Relaxed crystal structures

Tl3HgBr5 (P4/mmm), relaxed in r2SCAN+rVV10:
{"group": "P4/mmm", "cell": {"a": 4.121, "c": 16.233}, "sites": [["Hg", "1a", 0, 0, 0], ["Br", "1c", 0.5, 0.5, 0], ["Br", "2g", 0, 0, 0.1604], ["Tl", "2h", 0.5, 0.5, 0.2641], ["Br", "2g", 0, 0, 0.3827], ["Tl", "1d", 0.5, 0.5, 0.5]]}

Tl2HgBr4 (P4/mmm), relaxed in r2SCAN+rVV10:
{"group": "P4/mmm", "cell": {"a": 4.176, "c": 12.274}, "sites": [["Hg", "1a", 0, 0, 0], ["Br", "1c", 0.5, 0.5, 0], ["Br", "2g", 0, 0, 0.2108], ["Tl", "2h", 0.5, 0.5, 0.3444], ["Br", "1b", 0, 0, 0.5]]}

Tl3HgBr4 (P4/mmm), relaxed in r2SCAN+rVV10:
{"group": "P4/mmm", "cell": {"a": 4.091, "c": 30.504}, "sites": [["Hg", "2g", 0, 0, 0.0426], ["Br", "1c", 0.5, 0.5, 0], ["Br", "2g", 0, 0, 0.1272], ["Tl", "2h", 0.5, 0.5, 0.1851], ["Br", "2g", 0, 0, 0.2481], ["Tl", "2h", 0.5, 0.5, 0.3111], ["Br", "2g", 0, 0, 0.374], ["Tl", "2h", 0.5, 0.5, 0.437], ["Br", "1b", 0, 0, 0.5]]}

TlHgBr3 (P4/mmm), relaxed in r2SCAN+rVV10:
{"group": "P4/mmm", "cell": {"a": 4.239, "c": 8.491}, "sites": [["Hg", "1a", 0, 0, 0], ["Br", "1c", 0.5, 0.5, 0], ["Br", "2g", 0, 0, 0.3028], ["Tl", "1d", 0.5, 0.5, 0.5]]}

Tl3HgBr5 (I4/mcm), relaxed in r2SCAN+rVV10:
{"group": "I4/mcm", "cell": {"a": 8.387, "c": 16.171}, "sites": [["Tl", "4a", 0, 0, 0.25], ["Tl", "8h", 0.6467, 0.1467, 0], ["Hg", "4b", 0, 0.5, 0.25], ["Br", "4c", 0, 0, 0], ["Br", "16l", 0.1727, 0.6727, 0.1477]]}

Tl3HgBr5 (P4/mmm), relaxed in r2SCAN+rVV10:
{"group": "P4/mmm", "cell": {"a": 4.122, "c": 32.469}, "sites": [["Br", "1a", 0, 0, 0], ["Tl", "2h", 0.5, 0.5, 0.0591], ["Br", "2g", 0, 0, 0.111], ["Hg", "2g", 0, 0, 0.1911], ["Br", "2h", 0.5, 0.5, 0.1912], ["Br", "2g", 0, 0, 0.2713], ["Tl", "2h", 0.5, 0.5, 0.3231], ["Br", "2g", 0, 0, 0.3824], ["Tl", "2h", 0.5, 0.5, 0.4411], ["Br", "1b", 0, 0, 0.5]]}

Tl2HgBr4 (P4/mmm), relaxed in r2SCAN:
{"group": "P4/mmm", "cell": {"a": 4.235, "c": 12.36}, "sites": [["Hg", "1a", 0, 0, 0], ["Br", "1c", 0.5, 0.5, 0], ["Br", "2g", 0, 0, 0.2094], ["Tl", "2h", 0.5, 0.5, 0.3427], ["Br", "1b", 0, 0, 0.5]]}
